Relaxed point defects in Cd3TeS2 (Fdd2)

Each is one defect in a periodic cell, named by the atoms that it adds and removes. Nearby atoms may have rearranged, and its site needn't be the most stable one. Unless it was free, the lattice is the bulk crystal's, which may come from another functional.

One interstitial Al atom (AlCd36S24Te12, charge +3), relaxed in r2SCAN+rVV10:
73
Lattice="0 0 12.1144 -12.8681 0 6.0572 0 -12.8701 6.0572" pbc="T T T"
S -0.041 -0.031 1.647
Cd -2.176 -0.292 3.017
Cd -2.065 -4.325 3.18
S -2.221 -6.453 4.584
S -2.184 -2.249 4.626
Te -6.401 -2.06 4.681
Cd -4.316 -6.174 6.042
Cd -8.771 -1.7 6.021
Cd -0.189 -2.013 6.123
Cd -0.198 -10.847 6.24
Cd -0.385 -6.73 6.234
Cd -4.103 -2.073 6.278
Te -4.213 -8.464 7.64
Te -8.534 -4.31 7.582
S -4.221 -4.226 7.649
S -4.288 -0.013 7.724
S -0.029 -0.04 7.683
Cd -6.406 -12.684 9.077
Cd -6.418 -0.168 9.096
Cd -1.937 -8.554 9.239
Al -8.572 -6.422 9.195
Cd -2.2 -4.404 9.164
Cd -10.966 -4.178 9.154
Cd -6.146 -4.13 9.231
Cd -10.788 -8.688 9.253
Cd -6.335 -8.699 9.344
S -10.443 -6.367 10.488
S -6.729 -6.348 10.519
S -2.023 -6.452 10.644
Te -2.162 -10.891 10.687
S -6.419 -10.747 10.735
S -6.463 -2.14 10.707
Te -2.124 -2.074 10.657
Te -10.685 -1.957 10.73
Te -10.738 -10.951 10.755
Cd -4.416 -2.003 12.177
Cd -8.414 -10.836 12.26
Cd -4.414 -10.847 12.297
Cd -3.804 -6.737 12.337
Cd -8.404 -2.065 12.34
Cd -8.619 -6.108 12.364
Te -12.769 -4.397 13.633
Te -4.34 -4.396 13.646
S -12.832 -8.721 13.702
S -4.285 -8.725 13.724
Te -8.598 -8.483 13.722
Te -0.095 -8.486 13.692
S -0.067 -4.22 13.707
S -8.589 -12.817 13.824
S -8.589 -4.116 13.822
S -4.301 -0.049 13.756
Cd -10.789 -12.597 15.105
Cd -2.141 -12.649 15.138
Cd -10.79 -0.295 15.099
Cd -6.279 -8.431 15.23
Cd -10.876 -8.525 15.316
Cd -6.567 -4.396 15.3
Cd -2.328 -8.63 15.377
Cd -10.586 -4.337 15.378
S -10.792 -10.633 16.745
Te -6.412 -10.751 16.78
S -2.165 -10.712 16.778
S -10.724 -6.452 16.764
S -6.406 -6.439 16.755
S -10.777 -2.226 16.771
Cd -8.556 -6.649 17.996
Cd -8.776 -11.111 18.098
Cd -12.816 -6.18 18.177
Cd -12.758 -10.887 18.322
Cd -4.123 -10.889 18.361
Cd -12.763 -2.089 18.365
S -8.594 -12.851 19.86
S -8.545 -8.307 20.036

One interstitial Al atom (AlCd36S24Te12, charge +1), relaxed in r2SCAN+rVV10:
73
Lattice="0 0 12.1144 -12.8681 0 6.0572 0 -12.8701 6.0572" pbc="T T T"
Cd -2.017 -0.24 3.04
Cd -1.983 -4.323 3.21
S -2.142 -2.213 4.629
Te -6.406 -1.911 4.56
S -2.112 -6.364 4.718
Cd -4.28 -6.13 6.069
Cd -0.095 -10.807 6.206
Cd -8.644 -2.053 6.179
Cd -4.143 -2.078 6.203
Cd -0.158 -2.061 6.175
S -12.806 -0.029 7.61
Te -4.283 -8.431 7.663
Te -8.516 -4.459 7.657
S -4.285 -4.169 7.678
S -8.548 -0.041 7.721
S -4.302 -0.037 7.726
S -0.231 -0.021 7.676
Cd -6.429 -0.263 9.101
Cd -6.164 -12.298 9.237
Cd -1.944 -8.474 9.172
Cd -10.529 -8.441 9.242
Cd -10.86 -4.491 9.152
Cd -2.288 -4.42 9.211
Cd -6.249 -4.272 9.303
Cd -6.432 -8.517 9.421
Te -10.482 -10.938 10.63
Te -10.773 -2.133 10.598
Te -2.099 -10.811 10.687
S -2.105 -6.461 10.698
S -10.638 -6.445 10.745
S -6.385 -6.361 10.745
S -6.453 -2.173 10.772
Te -2.149 -2.093 10.754
S -6.127 -10.42 11.071
Cd -12.809 -6.604 12.082
Cd -4.223 -6.647 12.107
Cd -0.002 -6.248 12.106
Cd -8.51 -6.14 12.145
Cd -8.51 -2.109 12.26
Cd -4.452 -2.001 12.327
Cd -8.221 -10.849 12.369
Cd -4.151 -10.69 12.581
S -12.862 -8.643 13.594
Te -8.542 -8.436 13.745
S -0.009 -4.292 13.716
S -4.127 -8.508 13.847
Te -12.811 -4.387 13.771
Te -4.281 -4.389 13.751
S -8.565 -4.166 13.759
Cd -10.712 -12.689 15.091
Cd -2.254 -12.676 15.243
Cd -10.918 -8.402 15.186
Cd -11.105 -0.438 15.163
Cd -6.201 -8.373 15.257
Cd -6.568 -4.354 15.323
Cd -2.169 -8.466 15.442
Cd -10.525 -4.392 15.376
S -10.918 -10.58 16.5
Te -6.286 -10.795 16.708
S -2.085 -10.651 16.772
S -10.684 -6.482 16.828
S -6.432 -6.405 16.824
S -10.698 -2.274 16.802
Cd -8.796 -10.652 17.73
Cd -8.54 -6.766 18.199
Cd -12.676 -10.889 18.311
Cd -4.038 -10.834 18.393
Cd -12.713 -2.182 18.371
S -9.486 -12.714 19.233
Te -12.798 -8.523 19.804
S -4.168 -12.852 19.875
S -8.477 -8.968 19.861
Al -8.443 -11.333 20.691

One interstitial Al atom (AlCd36S24Te12, charge +2, atomic moments summing to 0.5 μB), relaxed in r2SCAN+rVV10:
73
Lattice="0 0 12.1144 -12.8681 0 6.0572 0 -12.8701 6.0572" pbc="T T T"
Cd -2.17 -0.26 3.002
Cd -2.042 -4.275 3.171
S -2.282 -6.404 4.573
S -2.165 -2.201 4.637
Te -6.444 -2.047 4.66
Cd -0.299 -6.424 6.05
Cd -4.37 -6.143 6.058
Cd -0.259 -10.935 6.187
Cd -8.737 -2.098 6.221
Cd -4.143 -2.089 6.237
Cd -0.196 -1.956 6.181
Te -4.244 -8.468 7.614
Te -8.59 -4.456 7.729
S -4.308 -4.201 7.668
S -12.861 -0.028 7.706
S -8.591 -0.049 7.705
Cd -10.549 -8.447 8.994
Cd -6.422 -0.267 9.047
Cd -6.412 -12.653 9.089
Cd -6.515 -8.546 9.248
Cd -2.012 -8.449 9.246
Cd -2.336 -4.38 9.222
Cd -10.896 -4.387 9.25
Cd -6.269 -4.329 9.284
Te -10.721 -10.812 10.656
Te -2.102 -10.83 10.653
S -6.392 -10.654 10.678
S -6.393 -6.457 10.696
S -2.119 -6.413 10.704
S -6.45 -2.209 10.679
Te -10.721 -2.063 10.749
Te -2.137 -2.028 10.703
S -10.751 -6.598 10.87
Cd -4.246 -6.659 12.101
Cd -8.415 -6.121 12.145
Cd -0.02 -6.141 12.112
Cd -8.327 -10.978 12.222
Al -10.803 -8.52 12.222
Cd -4.461 -1.997 12.22
Cd -4.395 -10.789 12.262
Cd -8.394 -2.065 12.301
S -12.715 -8.618 13.575
S -4.293 -12.861 13.722
S -4.255 -8.658 13.674
Te -0.047 -8.457 13.682
Te -4.31 -4.37 13.684
S -8.59 -4.195 13.725
S -0.001 -12.85 13.795
Te -8.564 -8.517 13.766
Te -12.858 -4.299 13.78
S -0.007 -4.222 13.759
Cd -10.716 -12.689 15.143
Cd -2.173 -12.645 15.121
Cd -10.713 -0.361 15.088
Cd -6.11 -8.459 15.345
Cd -2.303 -8.545 15.312
Cd -6.581 -4.378 15.264
Cd -10.539 -4.344 15.35
Cd -10.861 -8.548 15.535
Te -6.461 -10.847 16.712
S -2.181 -10.657 16.728
S -10.715 -10.717 16.765
S -10.725 -6.413 16.813
S -6.466 -6.42 16.751
S -10.729 -2.24 16.782
Cd -8.557 -6.681 18.165
Cd -12.708 -10.865 18.319
Cd -4.173 -10.867 18.289
Cd -8.713 -10.811 18.352
Cd -12.726 -2.123 18.36
S -8.49 -8.673 19.744
S -8.564 -12.867 19.825
S -4.296 -12.867 19.808
